Relaxed structures from a DFT study of the CsCl-type NiAl(110) / 15.5 O atoms per nm² / CsCl-type NiAl(110) junction

They can include metastable forms and reference structures, such as a clean host or a free molecule. Learned potentials proposed many of the starting structures, and made any amorphous part.

The stack (Al55Ni55O9), relaxed in r2SCAN under constraints:
119
Lattice="7.0148 0 0 2.3382 8.267 0 0 0 37" pbc="T T F"
Ni 3.507 0 6.5
Al 5.846 0.827 6.5
Ni 1.169 1.653 6.5
Al 3.507 2.48 6.5
Ni 5.846 3.307 6.5
Al 1.169 4.133 6.5
Ni 3.507 4.96 6.5
Al 5.846 5.787 6.5
Ni 8.184 6.614 6.5
Al 3.507 7.44 6.5
Ni 0 0 8.525
Al 2.338 0.827 8.525
Ni 4.676 1.653 8.525
Al 7.015 2.48 8.525
Ni 2.338 3.307 8.525
Al 4.676 4.133 8.525
Ni 7.015 4.96 8.525
Al 2.338 5.787 8.525
Ni 4.676 6.614 8.525
Al 7.015 7.44 8.525
Al 5.849 0.824 10.544
Al 3.503 2.478 10.534
Ni 5.842 3.308 10.524
Al 1.171 4.132 10.523
Ni 3.499 4.968 10.548
Al 5.845 5.796 10.542
Al 3.516 7.439 10.549
Ni 3.492 0.012 10.581
Ni 1.187 1.632 10.572
Ni 8.197 6.611 10.554
Ni 0.013 0.012 12.541
Ni 4.69 1.653 12.53
Al 7.023 2.522 12.535
Ni 2.326 3.314 12.494
Al 4.664 4.106 12.536
Ni 7.016 4.977 12.511
Al 2.345 5.798 12.608
Ni 4.699 6.604 12.56
Al 7.029 7.45 12.56
Al 2.357 0.818 12.712
Ni 1.093 1.794 14.515
Ni 3.451 2.46 14.524
Ni 5.842 3.344 14.502
Ni 3.572 4.96 14.459
Al 5.873 0.889 14.575
Ni 1.207 4.208 14.557
Al 5.918 5.777 14.601
Ni 8.234 6.688 14.55
Ni 3.576 7.532 14.57
Ni 5.989 8.214 14.669
Al 2.259 0.921 16.512
Al 4.357 3.608 16.477
Al 2.301 5.444 16.486
Al 7.146 3.079 16.567
Al 7.293 7.443 16.669
O 3.799 5.046 17.405
O 3.325 2.259 17.486
O 5.496 0.585 17.625
O 0.882 1.739 17.579
O 5.696 3.231 17.615
O 1.25 4.216 17.562
O 6.332 6.241 17.615
O 4.122 7.811 17.617
O 8.756 6.676 17.687
Al 4.716 6.295 18.32
Al 0.15 0.083 18.353
Al 4.829 1.93 18.536
Al 1.965 2.836 18.665
Al 7.618 5.561 18.714
Al 3.6 0.017 20.628
Ni 5.878 0.878 20.598
Ni 3.634 2.498 20.611
Al 6.033 3.308 20.624
Al 3.529 5.015 20.599
Ni 5.877 5.805 20.612
Ni 3.668 7.434 20.574
Ni 1.224 1.638 20.656
Ni 1.277 4.154 20.656
Ni 8.305 6.668 20.725
Al 0.102 0.019 22.508
Al 4.779 1.686 22.636
Al 2.423 3.286 22.599
Ni 4.772 4.156 22.61
Al 7.125 5.038 22.588
Al 4.765 6.635 22.629
Ni 2.444 0.839 22.668
Ni 7.111 2.527 22.697
Ni 2.453 5.776 22.704
Ni 7.091 7.496 22.684
Ni 5.963 0.85 24.626
Ni 1.267 4.16 24.636
Ni 5.952 5.814 24.648
Ni 3.586 7.468 24.624
Al 3.601 0.028 24.661
Al 1.269 1.673 24.663
Ni 3.602 2.508 24.653
Al 5.94 3.338 24.652
Al 3.614 4.979 24.657
Al 8.281 6.643 24.66
Al 0.097 0.023 26.669
Ni 2.435 0.849 26.669
Al 4.774 1.676 26.669
Ni 7.112 2.503 26.669
Al 2.435 3.329 26.669
Ni 4.774 4.156 26.669
Al 7.112 4.983 26.669
Ni 2.435 5.81 26.669
Al 4.774 6.636 26.669
Ni 7.112 7.463 26.669
Al 3.604 0.023 28.694
Ni 5.943 0.849 28.694
Al 1.266 1.676 28.694
Ni 3.604 2.503 28.694
Al 5.943 3.329 28.694
Ni 1.266 4.156 28.694
Al 3.604 4.983 28.694
Ni 5.943 5.81 28.694
Al 8.281 6.636 28.694
Ni 3.604 7.463 28.694

The stack (Al55Ni55O9), relaxed in r2SCAN under constraints:
119
Lattice="7.0148 0 0 2.3382 8.267 0 0 0 37" pbc="T T F"
Ni 3.507 0 6.5
Al 5.846 0.827 6.5
Ni 1.169 1.653 6.5
Al 3.507 2.48 6.5
Ni 5.846 3.307 6.5
Al 1.169 4.133 6.5
Ni 3.507 4.96 6.5
Al 5.846 5.787 6.5
Ni 8.184 6.614 6.5
Al 3.507 7.44 6.5
Ni 0 0 8.525
Al 2.338 0.827 8.525
Ni 4.676 1.653 8.525
Al 7.015 2.48 8.525
Ni 2.338 3.307 8.525
Al 4.676 4.133 8.525
Ni 7.015 4.96 8.525
Al 2.338 5.787 8.525
Ni 4.676 6.614 8.525
Al 7.015 7.44 8.525
Al 5.835 0.828 10.531
Al 3.494 2.478 10.539
Ni 5.841 3.307 10.524
Al 1.172 4.133 10.525
Ni 3.503 4.967 10.547
Al 5.857 5.787 10.536
Al 3.516 7.44 10.546
Ni 3.488 0.013 10.575
Ni 1.177 1.639 10.573
Ni 8.203 6.611 10.55
Ni 6.992 0.027 12.499
Ni 4.664 1.636 12.527
Al 7.001 2.517 12.546
Ni 2.309 3.321 12.51
Al 4.661 4.093 12.535
Ni 7.035 4.961 12.529
Ni 4.718 6.577 12.525
Al 2.358 5.806 12.61
Al 7.017 7.431 12.553
Al 2.335 0.8 12.711
Ni 1.018 1.742 14.525
Ni 3.387 2.391 14.519
Ni 5.766 3.26 14.514
Ni 3.522 4.877 14.475
Ni 8.196 6.633 14.528
Ni 3.533 7.488 14.491
Al 5.827 0.81 14.566
Ni 8.154 4.137 14.588
Al 5.861 5.701 14.597
Ni 5.955 8.122 14.679
Al 2.999 6.188 16.425
Al 2.119 0.751 16.48
Al 4.095 3.519 16.538
Al 7.018 2.923 16.632
Al 7.204 7.304 16.686
O 3.142 2.083 17.506
O 3.766 4.974 17.523
O 3.988 7.514 17.513
O 0.722 1.466 17.579
O 5.499 3.029 17.56
O 8.706 6.566 17.594
O 8.08 3.924 17.707
O 6.299 6.101 17.672
O 5.305 0.388 17.773
Al 4.745 6.145 18.5
Al 2.334 8.196 18.463
Al 4.648 1.796 18.556
Al 7.684 5.394 18.625
Al 1.785 2.592 18.703
Ni 3.516 2.331 20.644
Al 3.432 4.827 20.643
Ni 3.598 7.235 20.578
Ni 5.756 0.702 20.666
Ni 1.109 1.437 20.688
Al 5.92 3.13 20.666
Ni 1.17 3.979 20.709
Ni 5.828 5.629 20.68
Ni 8.239 6.474 20.718
Al 5.825 8.123 20.669
Al 2.346 8.099 22.533
Al 2.317 3.108 22.638
Al 7.034 4.846 22.64
Ni 2.339 0.661 22.713
Al 4.669 1.508 22.676
Ni 7.007 2.338 22.732
Ni 4.669 3.977 22.658
Ni 2.358 5.605 22.741
Al 4.672 6.456 22.663
Ni 7.003 7.307 22.695
Ni 5.862 0.663 24.657
Al 1.166 1.492 24.699
Ni 3.499 2.324 24.691
Al 5.84 3.154 24.689
Ni 1.167 3.977 24.675
Al 3.512 4.799 24.694
Ni 5.85 5.631 24.683
Al 8.181 6.463 24.693
Ni 3.488 7.288 24.659
Al 5.844 8.11 24.691
Ni 2.336 0.669 26.702
Al 4.674 1.496 26.702
Ni 7.012 2.322 26.702
Al 2.336 3.149 26.702
Ni 4.674 3.976 26.702
Al 7.012 4.803 26.702
Ni 2.336 5.629 26.702
Al 4.674 6.456 26.702
Ni 7.012 7.283 26.702
Al 2.336 8.109 26.702
Ni 5.843 0.669 28.727
Al 1.167 1.496 28.727
Ni 3.505 2.322 28.727
Al 5.843 3.149 28.727
Ni 1.167 3.976 28.727
Al 3.505 4.803 28.727
Ni 5.843 5.629 28.727
Al 8.181 6.456 28.727
Ni 3.505 7.283 28.727
Al 5.843 8.109 28.727

The stack (Al55Ni55O9), relaxed in r2SCAN under constraints:
119
Lattice="7.0148 0 0 2.3382 8.267 0 0 0 37" pbc="T T F"
Ni 3.507 0 6.5
Al 5.846 0.827 6.5
Ni 1.169 1.653 6.5
Al 3.507 2.48 6.5
Ni 5.846 3.307 6.5
Al 1.169 4.133 6.5
Ni 3.507 4.96 6.5
Al 5.846 5.787 6.5
Ni 8.184 6.614 6.5
Al 3.507 7.44 6.5
Ni 0 0 8.525
Al 2.338 0.827 8.525
Ni 4.676 1.653 8.525
Al 7.015 2.48 8.525
Ni 2.338 3.307 8.525
Al 4.676 4.133 8.525
Ni 7.015 4.96 8.525
Al 2.338 5.787 8.525
Ni 4.676 6.614 8.525
Al 7.015 7.44 8.525
Al 5.842 0.826 10.536
Al 3.497 2.482 10.53
Ni 5.849 3.301 10.545
Al 1.171 4.131 10.534
Al 5.856 5.781 10.527
Al 3.507 7.443 10.538
Ni 3.494 0.011 10.558
Ni 1.171 1.646 10.572
Ni 3.502 4.971 10.55
Ni 8.199 6.607 10.557
Ni 6.99 0.009 12.517
Ni 4.668 1.649 12.511
Ni 2.335 3.309 12.506
Ni 7.002 4.959 12.531
Ni 4.705 6.574 12.484
Al 7.027 2.507 12.596
Al 4.647 4.099 12.555
Al 2.337 5.792 12.625
Al 7.001 7.433 12.55
Al 2.34 0.792 12.651
Al 5.794 0.805 14.544
Ni 1.106 1.59 14.511
Ni 5.747 3.256 14.541
Ni 8.157 4.069 14.533
Ni 3.495 4.891 14.512
Ni 8.128 6.621 14.538
Ni 3.517 7.373 14.484
Ni 3.4 2.387 14.552
Al 5.811 5.721 14.586
Ni 5.878 8.168 14.619
Al 7.063 2.884 16.541
Al 4.168 3.613 16.501
Al 3.082 6.413 16.619
Al 2.401 0.948 16.712
Al 7.149 7.152 16.709
O 0.678 1.436 17.322
O 3.457 4.937 17.54
O 8.709 7.142 17.54
O 3.116 2.474 17.608
O 7.882 4.075 17.606
O 4.099 7.623 17.638
O 4.078 0.281 17.682
O 5.546 3.122 17.664
O 6.155 6.015 17.706
Al 0.252 0.131 18.485
Al 2.353 3.884 18.523
Al 4.553 1.797 18.708
Al 6.499 4.541 18.658
Al 5.438 7.277 18.789
Ni 6.093 0.981 20.5
Al 8.234 6.872 20.634
Ni 3.674 0.313 20.725
Al 1.258 1.913 20.662
Ni 3.451 2.816 20.672
Ni 5.879 3.486 20.716
Ni 1.268 4.399 20.684
Al 3.691 5.194 20.662
Ni 5.971 5.989 20.744
Ni 3.639 7.685 20.693
Al 4.793 1.889 22.497
Al 0.111 0.247 22.664
Ni 2.435 1.109 22.712
Ni 7.119 2.71 22.711
Al 2.422 3.578 22.707
Ni 4.759 4.393 22.738
Al 7.109 5.165 22.678
Ni 2.455 6.048 22.666
Al 4.816 6.906 22.657
Ni 7.15 7.667 22.726
Al 3.617 0.255 24.695
Ni 5.933 1.081 24.657
Al 1.273 1.903 24.701
Ni 3.635 2.719 24.664
Al 5.949 3.549 24.703
Ni 1.266 4.384 24.717
Al 3.609 5.215 24.701
Ni 5.95 6.036 24.693
Al 8.297 6.862 24.698
Ni 3.621 7.694 24.692
Al 0.107 0.25 26.711
Ni 2.445 1.077 26.711
Al 4.783 1.903 26.711
Ni 7.121 2.73 26.711
Al 2.445 3.557 26.711
Ni 4.783 4.383 26.711
Al 7.121 5.21 26.711
Ni 2.445 6.037 26.711
Al 4.783 6.863 26.711
Ni 7.121 7.69 26.711
Al 3.614 0.25 28.736
Ni 5.952 1.077 28.736
Al 1.276 1.903 28.736
Ni 3.614 2.73 28.736
Al 5.952 3.557 28.736
Ni 1.276 4.383 28.736
Al 3.614 5.21 28.736
Ni 5.952 6.037 28.736
Al 8.291 6.863 28.736
Ni 3.614 7.69 28.736

The stack (Al55Ni55O9), relaxed in r2SCAN under constraints:
119
Lattice="7.0148 0 0 2.3382 8.267 0 0 0 37" pbc="T T F"
Ni 3.507 0 6.5
Al 5.846 0.827 6.5
Ni 1.169 1.653 6.5
Al 3.507 2.48 6.5
Ni 5.846 3.307 6.5
Al 1.169 4.133 6.5
Ni 3.507 4.96 6.5
Al 5.846 5.787 6.5
Ni 8.184 6.614 6.5
Al 3.507 7.44 6.5
Ni 0 0 8.525
Al 2.338 0.827 8.525
Ni 4.676 1.653 8.525
Al 7.015 2.48 8.525
Ni 2.338 3.307 8.525
Al 4.676 4.133 8.525
Ni 7.015 4.96 8.525
Al 2.338 5.787 8.525
Ni 4.676 6.614 8.525
Al 7.015 7.44 8.525
Ni 3.515 0.005 10.525
Al 5.847 0.83 10.533
Ni 1.156 1.648 10.54
Al 3.5 2.489 10.539
Al 1.172 4.13 10.53
Al 3.52 7.433 10.548
Ni 5.836 3.316 10.555
Ni 3.498 4.966 10.569
Al 5.844 5.796 10.553
Ni 8.206 6.601 10.562
Ni 4.643 1.687 12.524
Ni 2.328 3.287 12.544
Ni 7.025 4.963 12.512
Al 7.085 7.466 12.535
Ni 2.39 8.265 12.518
Al 2.353 0.836 12.551
Al 6.965 2.501 12.566
Al 4.642 4.169 12.591
Al 2.372 5.745 12.648
Ni 4.688 6.641 12.611
Ni 5.894 0.902 14.525
Ni 1.136 1.826 14.452
Ni 5.791 3.377 14.508
Ni 1.214 4.24 14.518
Ni 8.301 6.691 14.51
Ni 5.976 8.199 14.459
Al 5.97 5.787 14.564
Al 3.5 2.466 14.656
Al 3.546 7.635 14.678
Ni 3.601 5.059 14.838
Ni 2.39 0.905 16.268
Al 6.988 2.096 16.49
Al 7.152 7.988 16.502
Al 4.759 4.116 16.886
Al 2.336 5.93 16.858
O 6.449 3.584 17.253
O 7.669 6.484 17.256
O 5.892 0.905 17.515
O 3.495 0.083 17.763
O 1.272 1.717 17.765
O 3.884 2.816 17.827
O 3.214 7.241 17.819
O 1.847 4.539 17.923
O 5.26 5.522 17.929
Al 7.064 5.032 18.168
Al 2.262 2.992 18.646
Al 4.836 7.072 18.639
Al 0.265 0.45 18.707
Al 4.502 1.344 18.716
Ni 3.526 0.036 20.702
Ni 5.893 0.896 20.689
Ni 1.244 1.756 20.702
Ni 3.583 2.562 20.746
Al 6.019 3.29 20.659
Ni 8.21 4.306 20.684
Al 3.554 5.031 20.725
Ni 5.915 5.753 20.682
Al 8.105 6.77 20.658
Ni 3.525 7.5 20.743
Al 2.345 3.362 22.646
Al 4.763 6.699 22.643
Al 0.064 0.103 22.68
Al 4.706 1.69 22.68
Ni 4.747 4.175 22.678
Al 7.061 5.03 22.7
Ni 2.362 5.886 22.677
Ni 2.385 0.897 22.754
Ni 7.049 2.535 22.758
Ni 7.074 7.525 22.757
Al 3.546 0.072 24.731
Ni 5.892 0.896 24.72
Al 1.222 1.719 24.731
Ni 3.553 2.56 24.698
Al 5.893 3.378 24.718
Ni 1.227 4.2 24.701
Al 3.553 5.029 24.686
Ni 5.879 5.858 24.7
Al 8.229 6.681 24.718
Ni 3.554 7.498 24.697
Al 0.045 0.069 26.729
Ni 2.384 0.895 26.729
Al 4.722 1.722 26.729
Ni 7.06 2.549 26.729
Al 2.384 3.375 26.729
Ni 4.722 4.202 26.729
Al 7.06 5.029 26.729
Ni 2.384 5.855 26.729
Al 4.722 6.682 26.729
Ni 7.06 7.509 26.729
Al 3.553 0.069 28.754
Ni 5.891 0.895 28.754
Al 1.215 1.722 28.754
Ni 3.553 2.549 28.754
Al 5.891 3.375 28.754
Ni 1.215 4.202 28.754
Al 3.553 5.029 28.754
Ni 5.891 5.855 28.754
Al 8.229 6.682 28.754
Ni 3.553 7.509 28.754

The stack (Al56Ni56O9), relaxed in r2SCAN under constraints:
121
Lattice="7.0148 0 0 2.3382 8.267 0 0 0 37" pbc="T T F"
Ni 3.507 0 6.5
Al 5.846 0.827 6.5
Ni 1.169 1.653 6.5
Al 3.507 2.48 6.5
Ni 5.846 3.307 6.5
Al 1.169 4.133 6.5
Ni 3.507 4.96 6.5
Al 5.846 5.787 6.5
Ni 8.184 6.614 6.5
Al 3.507 7.44 6.5
Ni 0 0 8.525
Al 2.338 0.827 8.525
Ni 4.676 1.653 8.525
Al 7.015 2.48 8.525
Ni 2.338 3.307 8.525
Al 4.676 4.133 8.525
Ni 7.015 4.96 8.525
Al 2.338 5.787 8.525
Ni 4.676 6.614 8.525
Al 7.015 7.44 8.525
Ni 3.505 0.01 10.532
Al 5.852 0.831 10.527
Ni 1.163 1.639 10.546
Al 3.519 2.482 10.533
Ni 5.865 3.315 10.544
Al 1.174 4.131 10.535
Ni 3.489 4.963 10.543
Al 5.832 5.805 10.542
Ni 8.188 6.606 10.567
Al 3.509 7.432 10.56
Ni 4.705 1.674 12.517
Ni 2.379 3.298 12.503
Al 4.698 4.167 12.54
Ni 7.013 5.012 12.484
Ni 2.342 8.265 12.517
Al 2.353 0.843 12.574
Al 7.053 2.487 12.616
Ni 4.673 6.648 12.622
Al 6.999 7.515 12.568
Al 2.349 5.749 12.669
Al 3.593 2.55 14.505
Ni 5.884 3.324 14.486
Ni 1.188 4.184 14.467
Ni 8.148 6.778 14.505
Ni 5.895 0.908 14.605
Ni 1.289 1.77 14.619
Al 6.041 5.722 14.587
Al 3.369 7.627 14.626
Ni 3.487 0.052 14.669
Ni 3.721 4.961 14.671
Al 1.938 5.406 16.243
Ni 4.696 6.642 16.221
Al 6.824 2.185 16.548
Al 7.348 7.782 16.638
Al 2.639 1.208 16.682
Al 4.472 4.141 17.008
O 6.193 3.582 17.48
O 7.86 6.222 17.623
O 5.917 0.852 17.666
O 3.727 2.476 17.676
O 2.719 4.635 17.727
O 1.271 1.86 17.778
O 3.533 0.003 17.865
O 5.148 5.692 17.939
O 3.25 7.404 18.249
Al 6.696 4.971 18.54
Al 0.285 0.717 18.929
Al 4.504 1.288 18.893
Al 2.288 3.138 18.877
Al 2.307 5.981 18.934
Al 4.901 7.142 19.006
Ni 7.988 4.519 20.488
Ni 3.563 2.518 20.849
Al 5.84 3.402 20.841
Ni 3.382 0.102 20.913
Ni 5.825 1.01 20.867
Ni 1.154 1.907 20.858
Ni 3.373 5.003 20.87
Ni 5.682 5.827 20.896
Al 7.845 6.913 20.942
Ni 3.293 7.572 20.932
Al 2.214 3.481 22.642
Al 6.922 5.084 22.842
Al 4.556 6.75 22.794
Al 6.922 0.169 22.887
Ni 2.228 0.993 22.919
Al 4.577 1.749 22.867
Ni 6.92 2.603 22.921
Ni 4.611 4.232 22.867
Ni 2.198 5.95 22.859
Ni 6.885 7.588 22.996
Ni 3.392 2.654 24.837
Ni 8.103 4.255 24.828
Al 3.401 5.101 24.847
Al 3.38 0.156 24.908
Ni 5.732 0.958 24.912
Al 1.07 1.794 24.891
Al 5.745 3.447 24.879
Ni 5.728 5.928 24.861
Al 8.085 6.736 24.889
Ni 3.409 7.569 24.877
Al 6.909 0.141 26.892
Ni 2.233 0.968 26.892
Al 4.571 1.795 26.892
Ni 6.909 2.621 26.892
Al 2.233 3.448 26.892
Ni 4.571 4.275 26.892
Al 6.909 5.101 26.892
Ni 2.233 5.928 26.892
Al 4.571 6.755 26.892
Ni 6.909 7.581 26.892
Al 3.402 0.141 28.917
Ni 5.74 0.968 28.917
Al 1.064 1.795 28.917
Ni 3.402 2.621 28.917
Al 5.74 3.448 28.917
Ni 8.078 4.275 28.917
Al 3.402 5.101 28.917
Ni 5.74 5.928 28.917
Al 8.078 6.755 28.917
Ni 3.402 7.581 28.917

The stack (Al55Ni55O9), relaxed in r2SCAN under constraints:
119
Lattice="7.0148 0 0 2.3382 8.267 0 0 0 37" pbc="T T F"
Ni 3.507 0 6.5
Al 5.846 0.827 6.5
Ni 1.169 1.653 6.5
Al 3.507 2.48 6.5
Ni 5.846 3.307 6.5
Al 1.169 4.133 6.5
Ni 3.507 4.96 6.5
Al 5.846 5.787 6.5
Ni 8.184 6.614 6.5
Al 3.507 7.44 6.5
Ni 0 0 8.525
Al 2.338 0.827 8.525
Ni 4.676 1.653 8.525
Al 7.015 2.48 8.525
Ni 2.338 3.307 8.525
Al 4.676 4.133 8.525
Ni 7.015 4.96 8.525
Al 2.338 5.787 8.525
Ni 4.676 6.614 8.525
Al 7.015 7.44 8.525
Al 5.856 0.827 10.521
Al 3.486 2.489 10.54
Ni 5.809 3.311 10.508
Ni 3.503 4.965 10.545
Ni 8.213 6.624 10.533
Al 3.543 7.438 10.542
Ni 3.507 0.007 10.569
Ni 1.195 1.65 10.56
Al 8.162 4.158 10.562
Al 5.864 5.783 10.583
Ni 0.045 0.03 12.499
Ni 4.691 1.644 12.488
Al 6.983 2.531 12.475
Al 7.062 7.426 12.539
Ni 2.273 3.365 12.555
Al 4.636 4.118 12.553
Al 2.375 5.835 12.563
Ni 4.739 6.595 12.61
Al 2.372 0.828 12.675
Ni 7.018 4.988 12.746
Ni 1.039 1.776 14.436
Al 5.871 0.844 14.487
Ni 3.454 2.448 14.46
Ni 5.817 3.335 14.454
Ni 3.528 5.01 14.525
Ni 8.282 6.623 14.539
Ni 3.573 7.545 14.538
Ni 6.029 8.227 14.553
Al 1.284 4.144 14.863
Al 5.787 5.856 14.924
Al 2.339 0.844 16.354
Al 4.263 3.732 16.396
Al 6.916 2.442 16.475
Al 2.726 6.084 16.611
Al 7.247 7.493 16.624
O 8.022 4.014 16.897
O 6.13 6.009 16.869
O 3.717 7.584 17.03
O 5.792 0.845 17.188
O 3.443 2.237 17.218
O 5.695 3.357 17.537
O 1.112 1.661 17.616
O 3.399 4.757 17.73
O 8.475 6.738 17.849
Al 6.765 4.796 18.092
Al 0.215 0.147 18.241
Al 2.126 3.175 18.187
Ni 5.047 6.939 18.342
Al 4.856 1.901 18.409
Al 3.719 4.949 19.755
Al 8.262 6.599 19.852
Al 3.498 0.039 20.117
Ni 1.178 1.696 20.236
Ni 5.916 3.267 20.238
Ni 1.211 4.17 20.187
Ni 6.016 5.754 20.201
Ni 3.547 7.438 20.241
Ni 5.901 0.783 20.289
Ni 3.495 2.534 20.298
Ni 2.405 5.78 22.031
Ni 4.663 4.163 22.133
Ni 7.101 7.416 22.108
Al 0.092 0.004 22.179
Ni 2.416 0.824 22.201
Al 4.734 1.68 22.178
Al 2.328 3.304 22.179
Al 7.046 4.926 22.172
Al 4.752 6.604 22.161
Ni 7.046 2.465 22.256
Al 8.249 6.6 24.147
Ni 5.899 0.814 24.178
Al 1.218 1.646 24.208
Ni 3.543 2.479 24.181
Al 5.871 3.313 24.189
Ni 1.201 4.13 24.191
Al 3.545 4.965 24.153
Ni 5.902 5.787 24.178
Ni 3.571 7.435 24.183
Al 5.912 8.256 24.171
Ni 2.387 0.823 26.199
Al 4.725 1.65 26.199
Ni 7.063 2.476 26.199
Al 2.387 3.303 26.199
Ni 4.725 4.13 26.199
Al 7.063 4.957 26.199
Ni 2.387 5.783 26.199
Al 4.725 6.61 26.199
Ni 7.063 7.437 26.199
Al 2.387 8.263 26.199
Ni 5.894 0.823 28.224
Al 1.218 1.65 28.224
Ni 3.556 2.476 28.224
Al 5.894 3.303 28.224
Ni 1.218 4.13 28.224
Al 3.556 4.957 28.224
Ni 5.894 5.783 28.224
Al 8.233 6.61 28.224
Ni 3.556 7.437 28.224
Al 5.894 8.263 28.224

The stack (Al54Ni54O9), relaxed in r2SCAN under constraints:
117
Lattice="7.0148 0 0 2.3382 8.267 0 0 0 37" pbc="T T F"
Ni 3.507 0 6.5
Al 5.846 0.827 6.5
Ni 1.169 1.653 6.5
Al 3.507 2.48 6.5
Ni 5.846 3.307 6.5
Al 1.169 4.133 6.5
Ni 3.507 4.96 6.5
Al 5.846 5.787 6.5
Ni 8.184 6.614 6.5
Al 3.507 7.44 6.5
Ni 0 0 8.525
Al 2.338 0.827 8.525
Ni 4.676 1.653 8.525
Al 7.015 2.48 8.525
Ni 2.338 3.307 8.525
Al 4.676 4.133 8.525
Ni 7.015 4.96 8.525
Al 2.338 5.787 8.525
Ni 4.676 6.614 8.525
Al 7.015 7.44 8.525
Al 5.845 0.827 10.526
Ni 1.149 1.657 10.539
Al 3.505 2.485 10.529
Al 8.181 4.134 10.538
Al 3.512 7.43 10.537
Ni 5.856 8.262 10.517
Ni 5.844 3.313 10.566
Ni 3.498 4.962 10.576
Al 5.845 5.788 10.555
Ni 8.199 6.598 10.566
Al 2.352 0.816 12.511
Ni 4.656 1.674 12.505
Ni 2.333 3.265 12.513
Ni 7.014 4.972 12.546
Al 7.067 7.466 12.548
Ni 2.368 8.26 12.497
Al 6.978 2.493 12.604
Al 4.643 4.158 12.601
Ni 4.669 6.626 12.579
Al 2.361 5.726 12.659
Ni 1.207 1.708 14.414
Ni 5.898 8.249 14.428
Ni 5.88 0.883 14.526
Ni 5.806 3.389 14.509
Ni 1.255 4.147 14.516
Ni 8.225 6.638 14.491
Al 3.518 2.476 14.628
Al 5.897 5.815 14.569
Al 3.482 7.576 14.638
Ni 3.593 5.039 14.902
Al 7.058 2.085 16.466
Al 7.126 7.953 16.488
Al 4.766 4.124 16.919
Al 2.373 5.875 16.904
O 6.477 3.609 17.162
O 7.684 6.408 17.166
O 5.914 0.882 17.449
O 3.572 0.019 17.777
O 1.243 1.73 17.766
O 3.915 2.803 17.815
O 3.226 7.207 17.813
O 1.88 4.537 18.055
O 5.268 5.474 18.054
Al 7.083 5.006 18.166
Al 0.288 0.453 18.631
Al 4.525 1.299 18.642
Al 2.285 2.909 18.596
Al 4.857 7.102 18.592
Ni 5.916 0.872 20.644
Ni 1.304 1.795 20.645
Al 6.079 3.239 20.601
Ni 8.196 4.338 20.567
Ni 5.973 5.673 20.568
Al 8.09 6.772 20.6
Ni 5.85 8.216 20.646
Ni 3.707 2.386 20.698
Ni 3.446 7.627 20.694
Al 2.394 3.359 22.462
Ni 4.742 4.165 22.545
Ni 2.411 5.843 22.545
Al 4.758 6.649 22.46
Al 0.063 0.071 22.647
Al 4.752 1.668 22.647
Al 7.084 5.003 22.583
Ni 2.408 0.87 22.681
Ni 7.093 2.499 22.702
Ni 7.074 7.507 22.702
Al 3.563 0.048 24.645
Al 1.251 1.689 24.645
Ni 3.565 2.553 24.595
Al 5.903 3.366 24.61
Ni 1.251 4.164 24.571
Al 3.576 5.002 24.569
Ni 5.901 5.84 24.57
Al 8.264 6.638 24.61
Ni 3.587 7.451 24.594
Ni 5.914 0.868 24.66
Al 0.069 0.04 26.628
Ni 2.407 0.867 26.628
Al 4.745 1.694 26.628
Ni 7.083 2.52 26.628
Al 2.407 3.347 26.628
Ni 4.745 4.174 26.628
Al 7.083 5 26.628
Ni 2.407 5.827 26.628
Al 4.745 6.654 26.628
Ni 7.083 7.48 26.628
Al 3.576 0.04 28.653
Ni 5.914 0.867 28.653
Al 1.238 1.694 28.653
Ni 3.576 2.52 28.653
Al 5.914 3.347 28.653
Ni 1.238 4.174 28.653
Al 3.576 5 28.653
Ni 5.914 5.827 28.653
Al 8.252 6.654 28.653
Ni 3.576 7.48 28.653
